Relaxed structures from a DFT study of CHNH adsorbed on Mo(110)

They can include metastable forms and reference structures, such as a clean host or a free molecule. Learned potentials proposed many of the starting structures, and made any amorphous part.

A slab (CH2Mo64N), relaxed in rev-vdW-DF2 with the first 32 atoms held:
68
Lattice="10.9074 0 0 -3.6358 10.2836 0 0 0 22.5" pbc="T T F"
Mo 0 0 6
Mo 2.727 0 6
Mo 5.454 0 6
Mo 8.181 0 6
Mo -0.909 2.571 6
Mo 1.818 2.571 6
Mo 4.545 2.571 6
Mo 7.272 2.571 6
Mo -1.818 5.142 6
Mo 0.909 5.142 6
Mo 3.636 5.142 6
Mo 6.363 5.142 6
Mo -2.727 7.713 6
Mo 0 7.713 6
Mo 2.727 7.713 6
Mo 5.454 7.713 6
Mo 0.909 1.285 8.226
Mo 3.636 1.285 8.226
Mo 6.363 1.285 8.226
Mo 9.089 1.285 8.226
Mo 0 3.856 8.226
Mo 2.727 3.856 8.226
Mo 5.454 3.856 8.226
Mo 8.181 3.856 8.226
Mo -0.909 6.427 8.226
Mo 1.818 6.427 8.226
Mo 4.545 6.427 8.226
Mo 7.272 6.427 8.226
Mo -1.818 8.998 8.226
Mo 0.909 8.998 8.226
Mo 3.636 8.998 8.226
Mo 6.363 8.998 8.226
Mo 4.558 2.592 10.445
Mo 8.165 7.694 10.445
Mo 2.728 0 10.477
Mo 5.451 0.01 10.472
Mo 8.182 0 10.454
Mo -0.907 2.57 10.452
Mo 1.829 2.569 10.473
Mo 7.275 2.571 10.465
Mo -1.817 5.139 10.465
Mo 0.909 5.141 10.454
Mo 3.635 5.145 10.463
Mo 6.363 5.142 10.463
Mo -0.011 7.712 10.472
Mo 2.726 7.713 10.454
Mo 5.45 7.712 10.463
Mo -3.63 10.274 10.473
Mo 0.881 1.306 12.63
Mo 6.386 1.283 12.6
Mo 9.112 1.276 12.606
Mo 0.016 3.838 12.606
Mo 5.444 3.846 12.598
Mo 2.722 3.887 12.598
Mo 8.179 3.858 12.595
Mo -0.899 6.405 12.6
Mo 1.808 6.436 12.601
Mo 4.554 6.421 12.599
Mo 7.277 6.441 12.597
Mo 0.925 8.987 12.646
Mo 3.625 9.005 12.601
Mo 6.331 8.992 12.598
Mo 3.673 1.32 12.662
Mo -1.837 8.951 12.661
N 2.146 0.408 14.143
C -0.334 9.877 14.153
H 1.805 0.647 15.084
H 0.018 9.627 15.167

A slab (CH2Mo64N), relaxed in rev-vdW-DF2 with the first 32 atoms held:
68
Lattice="10.9074 0 0 -3.6358 10.2836 0 0 0 22.5" pbc="T T F"
Mo 0 0 6
Mo 2.727 0 6
Mo 5.454 0 6
Mo 8.181 0 6
Mo -0.909 2.571 6
Mo 1.818 2.571 6
Mo 4.545 2.571 6
Mo 7.272 2.571 6
Mo -1.818 5.142 6
Mo 0.909 5.142 6
Mo 3.636 5.142 6
Mo 6.363 5.142 6
Mo -2.727 7.713 6
Mo 0 7.713 6
Mo 2.727 7.713 6
Mo 5.454 7.713 6
Mo 0.909 1.285 8.226
Mo 3.636 1.285 8.226
Mo 6.363 1.285 8.226
Mo 9.089 1.285 8.226
Mo 0 3.856 8.226
Mo 2.727 3.856 8.226
Mo 5.454 3.856 8.226
Mo 8.181 3.856 8.226
Mo -0.909 6.427 8.226
Mo 1.818 6.427 8.226
Mo 4.545 6.427 8.226
Mo 7.272 6.427 8.226
Mo -1.818 8.998 8.226
Mo 0.909 8.998 8.226
Mo 3.636 8.998 8.226
Mo 6.363 8.998 8.226
Mo 7.27 10.263 10.44
Mo 2.725 0 10.465
Mo 5.449 0 10.462
Mo 1.807 2.576 10.485
Mo 4.552 2.568 10.452
Mo 7.269 2.573 10.453
Mo 9.988 2.555 10.453
Mo -1.817 5.142 10.464
Mo 0.909 5.135 10.492
Mo 3.648 5.141 10.451
Mo 6.365 5.143 10.456
Mo -2.726 7.711 10.452
Mo -0.009 7.72 10.455
Mo 2.719 7.71 10.478
Mo 5.451 7.714 10.463
Mo 4.538 10.279 10.467
Mo 0.922 1.31 12.638
Mo 3.704 1.267 12.61
Mo 6.356 1.294 12.609
Mo 9.064 1.304 12.58
Mo 5.436 3.864 12.611
Mo 8.201 3.857 12.613
Mo 4.558 6.43 12.594
Mo 7.266 6.442 12.6
Mo -0.959 6.484 12.611
Mo 1.788 6.46 12.58
Mo -1.816 9.028 12.604
Mo 0.908 8.993 12.615
Mo 3.643 8.995 12.601
Mo 6.386 9.02 12.588
Mo 2.84 3.811 12.677
Mo -0.105 3.929 12.708
C 1.341 2.775 14.143
N 1.406 4.173 14.219
H 1.34 2.235 15.107
H 1.444 4.613 15.142

A slab (CH2Mo64N), relaxed in rev-vdW-DF2 with the first 32 atoms held:
68
Lattice="10.9074 0 0 -3.6358 10.2836 0 0 0 22.5" pbc="T T F"
Mo 0 0 6
Mo 2.727 0 6
Mo 5.454 0 6
Mo 8.181 0 6
Mo -0.909 2.571 6
Mo 1.818 2.571 6
Mo 4.545 2.571 6
Mo 7.272 2.571 6
Mo -1.818 5.142 6
Mo 0.909 5.142 6
Mo 3.636 5.142 6
Mo 6.363 5.142 6
Mo -2.727 7.713 6
Mo 0 7.713 6
Mo 2.727 7.713 6
Mo 5.454 7.713 6
Mo 0.909 1.285 8.226
Mo 3.636 1.285 8.226
Mo 6.363 1.285 8.226
Mo 9.089 1.285 8.226
Mo 0 3.856 8.226
Mo 2.727 3.856 8.226
Mo 5.454 3.856 8.226
Mo 8.181 3.856 8.226
Mo -0.909 6.427 8.226
Mo 1.818 6.427 8.226
Mo 4.545 6.427 8.226
Mo 7.272 6.427 8.226
Mo -1.818 8.998 8.226
Mo 0.909 8.998 8.226
Mo 3.636 8.998 8.226
Mo 6.363 8.998 8.226
Mo 9.98 2.562 10.44
Mo 5.454 0.003 10.456
Mo 1.807 2.557 10.453
Mo 4.545 2.572 10.464
Mo 7.27 2.571 10.453
Mo -1.817 5.14 10.466
Mo 0.917 5.133 10.485
Mo 3.629 5.14 10.492
Mo 6.372 5.135 10.456
Mo -2.726 7.709 10.462
Mo -0.006 7.718 10.452
Mo 2.721 7.724 10.451
Mo 5.453 7.704 10.478
Mo -0.906 10.282 10.453
Mo 4.547 10.281 10.463
Mo 7.269 10.276 10.467
Mo 0.934 1.268 12.58
Mo 3.629 1.304 12.613
Mo 6.378 1.284 12.601
Mo 9.102 1.314 12.588
Mo 5.525 3.827 12.612
Mo 0.019 3.878 12.639
Mo 8.209 3.868 12.604
Mo 4.585 6.408 12.581
Mo 7.266 6.425 12.615
Mo -0.949 6.485 12.611
Mo -1.807 8.994 12.609
Mo 0.922 8.985 12.612
Mo 3.634 9.011 12.594
Mo 6.357 9.004 12.601
Mo 2.83 3.782 12.708
Mo 1.737 6.521 12.676
C 1.258 4.762 14.143
N 2.555 5.288 14.22
H 0.748 4.582 15.106
H 2.955 5.468 15.144
